Relaxed structures from a DFT study of these cases:
- HfCl4 adsorbed on a full inhibitor layer of (dimethylamino)trimethylsilane (bound by SiMe3(NMe2) + H* → SiC3H9* + C2H7N; 2.7 per nm²) on amorphous MoO3 with 4.1 OH per nm² (a model of molybdenum's native oxide)
- the reaction O-H* + HfCl4 → O-HfCl3* + HCl at a full inhibitor layer of (dimethylamino)trimethylsilane (bound by SiMe3(NMe2) + H* → SiC3H9* + C2H7N; 2.7 per nm²) on amorphous MoO3 with 4.1 OH per nm² (a model of molybdenum's native oxide)
- the reaction O-[C3H9Si]* + HfCl4 → O-HfCl3* + [C3H9Si]Cl at a full inhibitor layer of (dimethylamino)trimethylsilane (bound by SiMe3(NMe2) + H* → SiC3H9* + C2H7N; 2.7 per nm²) on amorphous MoO3 with 4.1 OH per nm² (a model of molybdenum's native oxide)
- HfCl4 adsorbed on a full inhibitor layer of (dimethylamino)trimethylsilane (bound by SiMe3(NMe2) + H* → SiC3H9* + C2H7N; 2.7 per nm²), less one molecule per cell, on amorphous MoO3 with 4.1 OH per nm² (a model of molybdenum's native oxide)
- the reaction O-H* + HfCl4 → O-HfCl3* + HCl at a full inhibitor layer of (dimethylamino)trimethylsilane (bound by SiMe3(NMe2) + H* → SiC3H9* + C2H7N; 2.7 per nm²), less one molecule per cell, on amorphous MoO3 with 4.1 OH per nm² (a model of molybdenum's native oxide)
- the reaction O-[C3H9Si]* + HfCl4 → O-HfCl3* + [C3H9Si]Cl at a full inhibitor layer of (dimethylamino)trimethylsilane (bound by SiMe3(NMe2) + H* → SiC3H9* + C2H7N; 2.7 per nm²), less one molecule per cell, on amorphous MoO3 with 4.1 OH per nm² (a model of molybdenum's native oxide)

They can include metastable forms and reference structures, such as a clean host or a free molecule. Learned potentials proposed many of the starting structures, and made any amorphous part.

A slab (C12Cl4H38HfMo24O75Si4), relaxed in r2SCAN+rVV10 with the first 43 atoms held:
158
Lattice="13 0 0 -6.5 11.2583 0 0 0 30" pbc="T T F"
O -2.151 4.494 6
O -0.95 9.185 7.229
O 8.567 1.091 7.396
Mo -2.117 4.834 7.626
O -1.539 6.527 7.747
O 6.435 5.624 7.984
O 9.152 5.327 8.115
O -0.499 4.087 8.322
O 10.257 3.019 8.43
O 5.813 8.746 8.506
O 2.169 2.164 8.592
O 3.189 4.625 8.637
Mo -1.074 8.255 8.609
O 0.763 7.199 8.722
Mo 8.963 1.84 8.828
O 2.924 8.847 8.979
O 7.749 3.328 9.081
Mo 7.602 5.463 9.164
O -2.623 8.65 9.317
O 4.824 2.537 9.488
Mo 2.947 3.269 9.6
O 0.022 9.267 9.84
O 9.829 0.616 9.915
O -0.38 1.605 9.937
O 7.693 7.056 9.885
Mo 1.635 8.255 9.87
Mo -0.291 3.282 9.985
O -5.095 9.765 10.029
O 7.378 1.193 10.089
Mo 6.277 8.704 10.109
O -2.503 11.09 10.23
Mo 6.331 2.698 10.397
O 1.331 3.843 10.587
O 6.424 4.612 10.554
O -1.199 6.78 10.633
O 5.244 7.024 10.683
O 5.21 9.742 10.908
Mo -3.538 9.984 10.949
O 9.081 5.018 10.977
O -1.529 3.874 11.064
O 2.178 7.141 11.236
O 3.85 4.557 11.278
O 2.118 9.838 11.312
O 2.985 2.061 11.498
Mo 9.004 0.262 11.628
O 9.057 2.454 11.697
Mo 4.901 5.764 11.888
O -2.659 8.617 12.003
O 5.985 2.459 12.056
Mo 9.654 4.041 12.288
Mo -1.493 7.228 12.257
O 7.413 8.247 12.263
O -4.098 10.881 12.361
O 10.316 0.218 12.657
O 0.176 7.741 12.743
O 7.533 0.531 12.883
O 6.112 5.114 13.042
O -2.135 5.745 12.951
O 3.915 6.696 13.087
Mo 2.734 1.665 13.169
O 0.814 1.91 13.216
Mo 1.974 7.075 13.201
O 11.085 3.033 13.466
O 4.556 0.821 13.576
O 8.577 4.409 13.603
O 1.477 5.586 13.805
Mo 6.261 1.205 14.01
O 3.208 3.072 13.955
Mo 7.255 8.426 13.977
O 5.907 9.545 14.255
Mo -0.593 2.287 14.374
O -1.718 7.948 14.506
O 2.154 8.21 14.485
O 6.516 2.894 14.666
O 6.982 6.831 14.694
O -4.277 9.029 14.801
Mo 6.693 4.812 14.918
H 2.805 9.556 14.903
O 2.249 0.589 15.006
O 11.902 0.83 15.213
O 3.345 10.36 15.191
O 6.536 0.274 15.382
O -0.044 3.396 15.554
O 5.235 5.049 15.692
H 0.929 6.123 16.013
Mo 4.945 10.076 16.019
O -2.41 10.163 15.969
O 10.036 3.475 16.103
Mo -2.344 8.32 16.053
O 7.876 4.859 16.219
H 4.215 2.767 16.327
O -3.294 6.695 16.309
O 4.808 8.441 16.359
Mo -4.287 10.717 16.352
O 6.986 10.326 16.508
H 2.436 6.681 16.727
H 2.569 3.171 16.8
H -0.723 4.567 16.801
H 8.974 1.115 17.04
Mo 9.848 4.906 16.971
C 1.417 6.36 16.958
H 1.403 9.771 16.975
C 3.583 3.017 17.181
O -0.982 8.031 17.187
O -1.333 5.145 17.313
O -3.877 8.999 17.43
H -0.741 2.273 17.493
H 1.474 5.434 17.537
H 3.942 3.962 17.586
H 5.642 0.508 17.724
O 4.622 10.784 17.654
O 2.496 0.544 17.752
H 7.261 6.46 17.838
Si 0.523 7.657 17.938
H 6.231 7.873 17.967
C 1.38 9.299 17.959
C 9.058 1.3 18.114
H 8.849 2.359 18.252
H 2.41 9.174 18.304
Si 3.587 1.678 18.455
C -0.87 1.982 18.536
C 7.014 7.308 18.474
H 8.274 0.738 18.621
O 9.205 4.618 18.601
H 0.87 9.978 18.645
C 5.124 0.661 18.673
Si 10.735 0.778 18.731
H 0.056 1.502 18.865
Cl 6.354 3.889 18.95
Si -4.569 8.428 18.862
H -1.022 2.878 19.14
H -1.649 10.937 19.073
H -2.64 6.869 19.318
H -5.975 10.431 19.28
H 5.81 1.139 19.374
H 6.581 6.917 19.398
H -0.382 6.149 19.694
C 0.216 7.061 19.666
C -3.15 7.696 19.811
C -5.222 9.872 19.838
H 1.877 2.69 19.937
H -2.411 8.484 19.974
C 2.861 2.234 20.065
H 1.198 6.824 20.091
H -4.439 10.562 20.149
H -0.249 7.805 20.311
C 10.685 0.037 20.427
Hf 8.268 4.022 20.394
H 3.528 2.991 20.488
H 3.396 10.545 20.514
H 7.302 9.477 20.741
H 5.138 10.832 20.687
H 2.776 1.428 20.796
H -3.474 7.343 20.793
Cl 10.542 4.005 21.144
H 10.478 0.82 21.16
Cl 7.763 1.965 21.402
Cl 7.465 5.675 21.817

A slab (C12Cl4H38HfMo24O75Si4), relaxed in r2SCAN+rVV10 with the first 43 atoms held:
158
Lattice="13 0 0 -6.5 11.2583 0 0 0 30" pbc="T T F"
O -2.151 4.494 6
O -0.95 9.185 7.229
O 8.567 1.091 7.396
Mo -2.117 4.834 7.626
O -1.539 6.527 7.747
O 6.435 5.624 7.984
O 9.152 5.327 8.115
O -0.499 4.087 8.322
O 10.257 3.019 8.43
O 5.813 8.746 8.506
O 2.169 2.164 8.592
O 3.189 4.625 8.637
Mo -1.074 8.255 8.609
O 0.763 7.199 8.722
Mo 8.963 1.84 8.828
O 2.924 8.847 8.979
O 7.749 3.328 9.081
Mo 7.602 5.463 9.164
O -2.623 8.65 9.317
O 4.824 2.537 9.488
Mo 2.947 3.269 9.6
O 0.022 9.267 9.84
O 9.829 0.616 9.915
O -0.38 1.605 9.937
O 7.693 7.056 9.885
Mo 1.635 8.255 9.87
Mo -0.291 3.282 9.985
O -5.095 9.765 10.029
O 7.378 1.193 10.089
Mo 6.277 8.704 10.109
O -2.503 11.09 10.23
Mo 6.331 2.698 10.397
O 1.331 3.843 10.587
O 6.424 4.612 10.554
O -1.199 6.78 10.633
O 5.244 7.024 10.683
O 5.21 9.742 10.908
Mo -3.538 9.984 10.949
O 9.081 5.018 10.977
O -1.529 3.874 11.064
O 2.178 7.141 11.236
O 3.85 4.557 11.278
O 2.118 9.838 11.312
O 2.986 2.061 11.495
Mo 9.004 0.262 11.629
O 9.055 2.454 11.698
Mo 4.901 5.764 11.888
O -2.658 8.618 12.002
O 5.985 2.459 12.056
Mo 9.654 4.041 12.288
Mo -1.492 7.228 12.258
O 7.42 8.246 12.259
O -4.099 10.88 12.361
O 10.317 0.218 12.656
O 0.176 7.739 12.745
O 7.534 0.531 12.884
O 6.114 5.115 13.04
O -2.135 5.745 12.951
O 3.915 6.694 13.087
Mo 2.733 1.663 13.166
O 0.814 1.909 13.213
Mo 1.973 7.069 13.201
O 11.085 3.034 13.466
O 4.556 0.819 13.573
O 8.577 4.407 13.604
O 1.476 5.577 13.798
Mo 6.259 1.205 14.01
O 3.209 3.071 13.95
Mo 7.262 8.424 13.974
O 5.913 9.544 14.252
Mo -0.593 2.285 14.372
O -1.718 7.947 14.507
O 2.151 8.195 14.493
O 6.513 2.897 14.665
O 6.987 6.83 14.689
O -4.272 9.028 14.8
Mo 6.691 4.812 14.916
H 2.807 9.542 14.901
O 2.249 0.588 15.002
O 11.902 0.827 15.208
O 3.348 10.347 15.186
O 6.532 0.279 15.384
O -0.046 3.391 15.556
O 5.232 5.055 15.685
H 0.951 6.135 15.997
Mo 4.948 10.069 16.015
O -2.408 10.162 15.971
O 10.03 3.474 16.103
Mo -2.344 8.318 16.055
O 7.87 4.861 16.222
H 4.292 2.731 16.335
O -3.298 6.695 16.31
Mo -4.284 10.717 16.349
O 4.82 8.434 16.355
O 6.988 10.328 16.502
H 2.629 3.151 16.732
H -0.73 4.565 16.798
H 2.445 6.632 16.778
H 1.407 9.751 16.943
H 8.971 1.107 17.035
Mo 9.841 4.905 16.971
C 1.409 6.339 16.964
C 3.626 2.999 17.157
O -0.983 8.024 17.188
O -1.339 5.143 17.31
O -3.876 9.001 17.431
H -0.729 2.253 17.494
H 1.416 5.403 17.527
H 3.97 3.95 17.56
O 4.622 10.779 17.648
O 2.49 0.548 17.748
H 5.605 0.451 17.784
H 7.229 6.51 17.809
Si 0.525 7.65 17.934
C 1.384 9.291 17.933
H 6.203 7.914 18.048
C 9.054 1.294 18.109
H 8.847 2.353 18.247
H 2.415 9.171 18.28
Si 3.574 1.686 18.455
C -0.875 1.977 18.539
C 7.008 7.328 18.493
H 8.269 0.734 18.615
O 9.202 4.614 18.602
H 0.875 9.979 18.61
C 5.095 0.657 18.729
Si 10.731 0.77 18.727
H 0.047 1.508 18.894
Si -4.559 8.432 18.868
Cl 6.354 3.901 18.976
H -1.043 2.881 19.126
H -1.688 10.959 19.178
H -2.644 6.848 19.308
H -5.922 10.464 19.31
H 5.792 1.16 19.4
H 6.615 6.895 19.416
H -0.388 6.175 19.714
C 0.228 7.075 19.67
H 1.871 2.823 19.843
C -3.14 7.683 19.802
C -5.181 9.88 19.858
C 2.806 2.289 20.029
H -2.388 8.461 19.955
H 1.21 6.821 20.084
H -4.378 10.548 20.172
H -0.213 7.834 20.315
C 10.681 0.02 20.419
Hf 8.28 4.028 20.405
H 3.503 2.99 20.496
H 3.368 10.556 20.516
H 2.609 1.491 20.746
H 5.122 10.779 20.658
H -3.458 7.337 20.788
H 7.34 9.488 20.761
Cl 10.559 4.025 21.141
H 10.517 0.803 21.163
Cl 7.793 1.964 21.403
Cl 7.482 5.674 21.839

A slab (C12H38Mo24O75Si4), relaxed in r2SCAN+rVV10 with the first 43 atoms held:
153
Lattice="13 0 0 -6.5 11.2583 0 0 0 27.5" pbc="T T F"
O -2.151 4.494 6
O -0.95 9.185 7.229
O 8.567 1.091 7.396
Mo -2.117 4.834 7.626
O -1.539 6.527 7.747
O 6.435 5.624 7.984
O 9.152 5.327 8.115
O -0.499 4.087 8.322
O 10.257 3.019 8.43
O 5.813 8.746 8.506
O 2.169 2.164 8.592
O 3.189 4.625 8.637
Mo -1.074 8.255 8.609
O 0.763 7.199 8.722
Mo 8.963 1.84 8.828
O 2.924 8.847 8.979
O 7.749 3.328 9.081
Mo 7.602 5.463 9.164
O -2.623 8.65 9.317
O 4.824 2.537 9.488
Mo 2.947 3.269 9.6
O 0.022 9.267 9.84
O 9.829 0.616 9.915
O -0.38 1.605 9.937
O 7.693 7.056 9.885
Mo 1.635 8.255 9.87
Mo -0.291 3.282 9.985
O -5.095 9.765 10.029
O 7.378 1.193 10.089
Mo 6.277 8.704 10.109
O -2.503 11.09 10.23
Mo 6.331 2.698 10.397
O 1.331 3.843 10.587
O 6.424 4.612 10.554
O -1.199 6.78 10.633
O 5.244 7.024 10.683
O 5.21 9.742 10.907
Mo -3.538 9.984 10.949
O 9.081 5.018 10.977
O -1.529 3.874 11.064
O 2.178 7.141 11.236
O 3.85 4.557 11.278
O 2.118 9.838 11.312
O 3.056 2.072 11.45
Mo 9.007 0.256 11.624
O 9.05 2.451 11.699
Mo 4.914 5.754 11.89
O -2.705 8.596 11.988
O 5.983 2.446 12.053
Mo 9.662 4.032 12.277
Mo -1.502 7.236 12.259
O 7.191 8.296 12.377
O -4.093 10.9 12.35
O 10.305 0.209 12.671
O 0.163 7.738 12.769
O 7.518 0.493 12.856
O 0.835 1.98 12.979
O -2.139 5.759 12.952
Mo 2.751 1.68 13.112
O 6.081 5.057 13.092
O 3.933 6.695 13.071
Mo 2.008 7.209 13.211
O 11.102 3.077 13.439
O 4.537 0.81 13.574
O 8.603 4.402 13.611
O 3.205 3.08 13.932
Mo 6.258 1.144 13.999
O 1.569 5.854 14.113
Mo 7.102 8.375 14.11
Mo -0.51 2.29 14.215
O 2.304 8.537 14.246
O -1.835 8.047 14.485
O 6.582 2.82 14.643
O 5.703 9.309 14.606
O 7.018 6.713 14.765
O 2.116 0.708 14.922
Mo 6.738 4.739 14.926
O -4.444 9.096 14.852
H 2.934 9.776 14.94
O 12.05 0.783 14.971
O 6.521 0.193 15.359
O 0.127 3.337 15.402
O 3.397 10.538 15.397
H -0.674 4.773 15.832
O 5.325 4.867 15.808
O -2.566 10.299 15.907
Mo -2.549 8.34 16.016
O 10.216 3.192 16.193
O 8.006 4.704 16.187
O -1.31 5.451 16.158
O -3.509 6.856 16.265
Mo 4.977 10.446 16.305
Mo -4.269 10.919 16.334
H 2.587 3.761 16.431
H 1.554 7 16.547
Mo 9.988 4.815 16.648
O -6.034 10.552 16.583
H 1.767 8.752 16.672
H 5.219 2.238 16.769
O 4.764 9.006 17.142
C 1.612 7.838 17.247
O -1.217 8.17 17.219
H 6.563 7.393 17.312
C 2.469 3.745 17.516
O -3.963 9.192 17.485
O 11.132 0.425 17.596
O 2.546 0.874 17.639
H 8.226 0.869 17.642
H 1.402 3.785 17.74
C 5.075 2.135 17.846
H 2.94 4.652 17.909
H 2.494 7.685 17.875
H 5.496 1.175 18.15
H 8.668 2.491 18.18
Si 3.279 2.269 18.277
H 5.652 2.932 18.324
O 9.956 4.81 18.343
H 7.487 6.247 18.283
C 7 7.224 18.295
Si 0.084 7.957 18.275
C 8.622 1.446 18.483
H -0.395 5.569 18.606
H 0.348 10.363 18.722
Si -4.784 8.542 18.793
Si 10.287 0.812 19.004
H 6.172 7.185 19.009
H 6.636 10.457 19.121
H 7.916 1.362 19.314
H -1.527 2.949 19.275
C -0.163 6.407 19.266
C 0.058 9.498 19.321
H -3.003 6.956 19.425
H 3.115 9.718 19.363
H -0.939 9.682 19.724
C -5.588 9.961 19.705
H 0.774 6.178 19.782
C 11.329 2.061 19.893
C -3.518 7.778 19.923
H -0.953 6.484 20.013
C 3.611 10.484 19.964
H -4.842 10.712 19.976
H -0.695 1.638 20.141
C 2.986 2.165 20.11
H 0.754 9.418 20.16
H 1.918 2.144 20.339
H -2.781 8.502 20.277
H 4.577 10.088 20.28
H 3.446 1.274 20.542
H 3.416 3.037 20.608
H 6.962 9.593 20.631
H 10.851 2.381 20.821
H -4.021 7.358 20.798
H 3.005 10.655 20.857

A slab (C12H38Mo24O75Si4), relaxed in r2SCAN+rVV10 with the first 43 atoms held:
153
Lattice="13 0 0 -6.5 11.2583 0 0 0 27.5" pbc="T T F"
O -2.151 4.494 6
O -0.95 9.185 7.229
O 8.567 1.091 7.396
Mo -2.117 4.834 7.626
O -1.539 6.527 7.747
O 6.435 5.624 7.984
O 9.152 5.327 8.115
O -0.499 4.087 8.322
O 10.257 3.019 8.43
O 5.813 8.746 8.506
O 2.169 2.164 8.592
O 3.189 4.625 8.637
Mo -1.074 8.255 8.609
O 0.763 7.199 8.722
Mo 8.963 1.84 8.828
O 2.924 8.847 8.979
O 7.749 3.328 9.081
Mo 7.602 5.463 9.164
O -2.623 8.65 9.317
O 4.824 2.537 9.488
Mo 2.947 3.269 9.6
O 0.022 9.267 9.84
O 9.829 0.616 9.915
O -0.38 1.605 9.937
O 7.693 7.056 9.885
Mo 1.635 8.255 9.87
Mo -0.291 3.282 9.985
O -5.095 9.765 10.029
O 7.378 1.193 10.089
Mo 6.277 8.704 10.109
O -2.503 11.09 10.23
Mo 6.331 2.698 10.397
O 1.331 3.843 10.587
O 6.424 4.612 10.554
O -1.199 6.78 10.633
O 5.244 7.024 10.683
O 5.21 9.742 10.907
Mo -3.538 9.984 10.949
O 9.081 5.018 10.977
O -1.529 3.874 11.064
O 2.178 7.141 11.236
O 3.85 4.557 11.278
O 2.118 9.838 11.312
O 3.025 2.073 11.467
Mo 9.003 0.257 11.627
O 9.046 2.453 11.7
Mo 4.915 5.754 11.89
O -2.701 8.596 11.988
O 5.979 2.452 12.053
Mo 9.664 4.034 12.278
Mo -1.499 7.235 12.258
O 7.23 8.284 12.358
O -4.091 10.892 12.356
O 10.298 0.213 12.68
O 7.51 0.5 12.849
O 0.167 7.743 12.755
O 0.797 1.912 13.034
O -2.132 5.757 12.959
Mo 2.724 1.672 13.128
O 6.086 5.071 13.09
O 3.934 6.701 13.07
Mo 2.012 7.214 13.2
O 11.097 3.057 13.436
O 4.529 0.841 13.587
O 8.603 4.416 13.606
O 3.147 3.081 13.948
Mo 6.257 1.165 13.997
O 1.565 5.86 14.098
Mo 7.114 8.404 14.087
O 2.296 8.558 14.223
Mo -0.54 2.284 14.267
O -1.794 8.063 14.48
O 5.742 9.421 14.511
O 6.6 2.837 14.64
O 6.965 6.758 14.774
O -4.429 9.098 14.84
Mo 6.746 4.764 14.929
H 2.898 9.775 14.939
O 2.122 0.685 14.951
O 11.995 0.837 15.129
O 6.523 0.208 15.352
O 0.13 3.385 15.387
O 3.377 10.523 15.408
O 5.334 4.859 15.818
H -0.639 4.827 15.857
O -2.552 10.29 15.919
Mo -2.499 8.365 16.013
O 10.239 3.281 16.137
O 8.018 4.75 16.177
O -1.256 5.502 16.225
O -3.486 6.879 16.239
H 1.811 8.07 16.311
Mo 4.959 10.329 16.288
Mo -4.286 10.894 16.36
H 2.625 3.718 16.505
Mo 10.014 4.891 16.647
H 1.393 6.384 16.634
O -6.037 10.522 16.603
H 5.249 2.214 16.753
O 4.815 8.776 16.904
C 1.596 7.35 17.099
O -1.171 8.181 17.22
H 6.601 7.279 17.44
H 8.777 1.842 17.512
O -3.955 9.173 17.483
C 2.575 3.715 17.597
O 2.544 0.843 17.669
H 2.502 7.253 17.706
O 11.096 0.083 17.752
C 5.13 2.028 17.821
H -0.835 2.888 17.819
H 1.53 3.826 17.89
H 3.129 4.591 17.947
H 5.531 1.035 18.035
H 0.734 10.305 18.072
Si 0.208 7.914 18.169
Si 3.351 2.196 18.31
H 5.744 2.767 18.345
O 9.958 4.854 18.341
H 7.645 6.174 18.341
C 7.115 7.125 18.389
C 8.968 1.754 18.582
C -0.924 2.474 18.825
Si -4.731 8.519 18.819
Si 10.712 1.221 18.933
C 0.558 9.595 18.885
H 8.273 1.022 19
H 8.768 2.724 19.043
H -0.714 5.787 19.005
H 0.017 1.971 19.066
H 6.456 10.195 19.141
H 6.344 7.044 19.162
H -1.07 3.297 19.528
C -0.166 6.621 19.45
H -2.868 7.051 19.497
H 1.453 9.569 19.512
H -0.272 9.966 19.492
C -5.654 9.888 19.688
H 0.786 6.23 19.822
H -5.027 10.77 19.841
C -3.385 7.9 19.944
C 3.118 2.053 20.15
H -2.655 8.682 20.166
H -0.738 6.993 20.299
H 2.063 2.088 20.427
H 3.54 1.12 20.53
C 10.762 0.366 20.588
H 3.699 10.688 20.57
H 3.623 2.878 20.658
H 7.027 9.53 20.671
H 11.779 0.146 20.914
H -3.815 7.559 20.89
H 10.298 1.013 21.338

A slab (C12H38Mo24O75Si4), relaxed in r2SCAN+rVV10 with the first 43 atoms held:
153
Lattice="13 0 0 -6.5 11.2583 0 0 0 27.5" pbc="T T F"
O -2.151 4.494 6
O -0.95 9.185 7.229
O 8.567 1.091 7.396
Mo -2.117 4.834 7.626
O -1.539 6.527 7.747
O 6.435 5.624 7.984
O 9.152 5.327 8.115
O -0.499 4.087 8.322
O 10.257 3.019 8.43
O 5.813 8.746 8.506
O 2.169 2.164 8.592
O 3.189 4.625 8.637
Mo -1.074 8.255 8.609
O 0.763 7.199 8.722
Mo 8.963 1.84 8.828
O 2.924 8.847 8.979
O 7.749 3.328 9.081
Mo 7.602 5.463 9.164
O -2.623 8.65 9.317
O 4.824 2.537 9.488
Mo 2.947 3.269 9.6
O 0.022 9.267 9.84
O 9.829 0.616 9.915
O -0.38 1.605 9.937
O 7.693 7.056 9.885
Mo 1.635 8.255 9.87
Mo -0.291 3.282 9.985
O -5.095 9.765 10.029
O 7.378 1.193 10.089
Mo 6.277 8.704 10.109
O -2.503 11.09 10.23
Mo 6.331 2.698 10.397
O 1.331 3.843 10.587
O 6.424 4.612 10.554
O -1.199 6.78 10.633
O 5.244 7.024 10.683
O 5.21 9.742 10.907
Mo -3.538 9.984 10.949
O 9.081 5.018 10.977
O -1.529 3.874 11.064
O 2.178 7.141 11.236
O 3.85 4.557 11.278
O 2.118 9.838 11.312
O 3.02 2.075 11.477
Mo 9.001 0.258 11.623
O 9.049 2.455 11.699
Mo 4.913 5.754 11.886
O -2.691 8.606 11.989
O 5.976 2.45 12.053
Mo 9.669 4.034 12.276
Mo -1.497 7.241 12.258
O 7.275 8.261 12.313
O -4.098 10.889 12.355
O 10.308 0.223 12.657
O 0.174 7.734 12.767
O 7.511 0.506 12.852
O -2.143 5.769 12.946
O 0.796 1.903 13.043
Mo 2.717 1.662 13.136
O 6.093 5.066 13.076
O 3.92 6.677 13.078
Mo 1.97 7.07 13.208
O 11.117 3.077 13.443
O 4.528 0.812 13.569
O 8.619 4.408 13.616
O 1.484 5.592 13.847
Mo 6.243 1.165 13.986
O 3.165 3.055 13.966
Mo 7.144 8.378 14.04
Mo -0.555 2.241 14.27
O 5.737 9.353 14.432
O -1.795 8.073 14.49
O 2.192 8.2 14.487
O 6.561 2.843 14.638
O 7.026 6.737 14.737
O -4.428 9.111 14.812
Mo 6.735 4.756 14.917
H 2.854 9.543 14.922
O 2.119 0.666 14.968
O 11.935 0.759 15.047
O 3.341 10.369 15.225
O 6.513 0.211 15.343
O 0.114 3.272 15.453
H -0.695 4.777 15.694
O 5.321 4.933 15.786
O -1.357 5.467 15.92
Mo -2.501 8.324 16.032
O -2.573 10.254 15.972
O 10.232 3.195 16.133
O 8.001 4.709 16.182
H 1.206 6.449 16.174
O -3.506 6.856 16.205
Mo 4.894 10.25 16.174
Mo -4.34 10.825 16.344
O 6.904 10.455 16.543
Mo 9.996 4.829 16.561
H 4.267 2.808 16.657
H 1.321 9.755 16.676
O 4.747 8.707 16.815
H 5.432 1.507 16.997
O -1.173 8.105 17.243
C 1.223 6.449 17.262
H 6.557 7.212 17.324
H 8.644 1.741 17.368
C 4.804 2.278 17.449
O -4.006 9.097 17.473
O 10.963 0.02 17.608
H 0.787 5.509 17.607
H 2.272 6.482 17.575
O 2.452 0.706 17.729
C 1.223 9.509 17.733
H -0.881 2.767 17.863
H 5.46 3 17.941
Si 0.338 7.903 17.991
H 2.226 9.459 18.166
H 0.684 10.332 18.208
O 10.08 4.868 18.253
H 7.547 6.085 18.254
C 7.03 7.044 18.291
C 8.846 1.745 18.439
Si 3.627 1.508 18.647
Si 10.554 1.111 18.825
C -1.038 2.319 18.845
H 8.732 2.769 18.802
Si -4.806 8.411 18.778
H 8.1 1.118 18.934
H 2.157 3.445 19.034
H 6.227 6.969 19.031
H -1.744 10.617 19.02
H -0.127 1.781 19.118
H 6.41 10.125 19.07
H -2.907 6.974 19.433
H -1.201 3.122 19.567
C 4.454 0.188 19.666
C 2.713 2.754 19.672
C 7.254 9.765 19.659
C 0.029 7.618 19.801
C -3.506 7.74 19.925
H -5.112 10.621 19.898
H -0.588 6.736 19.979
H 5.352 0.585 20.148
H 3.417 3.34 20.268
H 0.994 7.456 20.292
H -2.841 8.523 20.294
H -0.45 8.474 20.28
H 3.309 10.564 20.347
C 10.484 0.16 20.426
H 2.006 2.281 20.356
H -2.701 11.05 20.444
H 6.862 9.365 20.598
H 4.962 11.058 20.745
H -3.988 7.271 20.788
H 10.093 0.814 21.211

A slab (C12H38Mo24O75Si4), relaxed in r2SCAN+rVV10 with the first 43 atoms held:
153
Lattice="13 0 0 -6.5 11.2583 0 0 0 27.5" pbc="T T F"
O -2.151 4.494 6
O -0.95 9.185 7.229
O 8.567 1.091 7.396
Mo -2.117 4.834 7.626
O -1.539 6.527 7.747
O 6.435 5.624 7.984
O 9.152 5.327 8.115
O -0.499 4.087 8.322
O 10.257 3.019 8.43
O 5.813 8.746 8.506
O 2.169 2.164 8.592
O 3.189 4.625 8.637
Mo -1.074 8.255 8.609
O 0.763 7.199 8.722
Mo 8.963 1.84 8.828
O 2.924 8.847 8.979
O 7.749 3.328 9.081
Mo 7.602 5.463 9.164
O -2.623 8.65 9.317
O 4.824 2.537 9.488
Mo 2.947 3.269 9.6
O 0.022 9.267 9.84
O 9.829 0.616 9.915
O -0.38 1.605 9.937
O 7.693 7.056 9.885
Mo 1.635 8.255 9.87
Mo -0.291 3.282 9.985
O -5.095 9.765 10.029
O 7.378 1.193 10.089
Mo 6.277 8.704 10.109
O -2.503 11.09 10.23
Mo 6.331 2.698 10.397
O 1.331 3.843 10.587
O 6.424 4.612 10.554
O -1.199 6.78 10.633
O 5.244 7.024 10.683
O 5.21 9.742 10.907
Mo -3.538 9.984 10.949
O 9.081 5.018 10.977
O -1.529 3.874 11.064
O 2.178 7.141 11.236
O 3.85 4.557 11.278
O 2.118 9.838 11.312
O 3.025 2.074 11.47
Mo 9.002 0.257 11.627
O 9.046 2.455 11.703
Mo 4.915 5.754 11.89
O -2.702 8.595 11.988
O 5.978 2.452 12.053
Mo 9.664 4.035 12.279
Mo -1.498 7.237 12.258
O 7.225 8.282 12.36
O -4.09 10.891 12.356
O 10.297 0.213 12.679
O 7.509 0.5 12.848
O 0.168 7.748 12.754
O 0.795 1.907 13.037
O -2.129 5.758 12.959
Mo 2.724 1.674 13.132
O 6.085 5.07 13.092
O 3.934 6.7 13.071
Mo 2.01 7.208 13.198
O 11.098 3.059 13.438
O 4.527 0.846 13.592
O 8.604 4.42 13.607
Mo 6.259 1.165 13.998
O 3.139 3.086 13.951
O 1.558 5.846 14.079
Mo 7.105 8.404 14.088
O 2.289 8.541 14.238
Mo -0.542 2.281 14.268
O -1.794 8.068 14.483
O 5.73 9.418 14.51
O 6.609 2.835 14.638
O 6.962 6.757 14.778
O -4.441 9.104 14.838
Mo 6.75 4.766 14.931
H 2.882 9.771 14.944
O 2.119 0.685 14.956
O 11.987 0.835 15.128
O 6.526 0.205 15.349
O 0.131 3.38 15.389
O 3.363 10.525 15.4
H -0.642 4.83 15.832
O 5.339 4.85 15.821
O -2.558 10.287 15.922
Mo -2.495 8.366 16.017
O 10.244 3.28 16.144
O 8.024 4.749 16.179
O -1.26 5.508 16.191
O -3.488 6.884 16.238
H 1.789 7.886 16.238
Mo 4.944 10.33 16.282
Mo -4.298 10.887 16.361
H 2.603 3.701 16.524
Mo 10.019 4.894 16.643
O -6.049 10.519 16.602
H 5.219 2.204 16.722
H 1.326 6.244 16.699
O 4.795 8.776 16.899
C 1.571 7.234 17.082
O -1.167 8.181 17.224
H 6.578 7.282 17.443
H 8.769 1.844 17.498
O -3.964 9.169 17.483
C 2.572 3.697 17.617
O 11.081 0.083 17.746
O 2.532 0.828 17.677
H 2.489 7.155 17.673
C 5.124 2.007 17.792
H -0.833 2.883 17.836
H 1.532 3.81 17.928
H 0.827 10.289 17.885
H 5.53 1.012 17.987
H 3.134 4.571 17.957
Si 0.235 7.923 18.144
Si 3.355 2.174 18.313
H 5.749 2.742 18.308
O 9.982 4.871 18.337
H 7.641 6.172 18.317
C 7.105 7.12 18.383
C 8.958 1.77 18.569
C 0.673 9.629 18.743
C -0.929 2.462 18.837
Si -4.744 8.515 18.817
Si 10.695 1.219 18.93
H 8.252 1.056 18.998
H 8.773 2.751 19.014
H 0.006 1.948 19.079
H -0.707 5.869 19.13
H 6.433 10.182 19.14
H 6.345 7.024 19.165
H 1.601 9.603 19.32
H -0.108 10.061 19.374
H -1.072 3.28 19.547
C -0.151 6.728 19.514
H -2.868 7.064 19.495
C -5.673 9.881 19.684
H -5.051 10.766 19.834
H 0.799 6.356 19.913
C -3.4 7.901 19.946
C 3.149 2.027 20.155
H -2.683 8.691 20.181
H -0.718 7.164 20.334
H 3.571 1.092 20.53
H 2.099 2.071 20.45
C 10.725 0.355 20.581
H 3.637 10.693 20.557
H 3.669 2.849 20.655
H 7.013 9.522 20.669
H 11.735 0.108 20.907
H -3.832 7.546 20.886
H 10.277 1.01 21.334
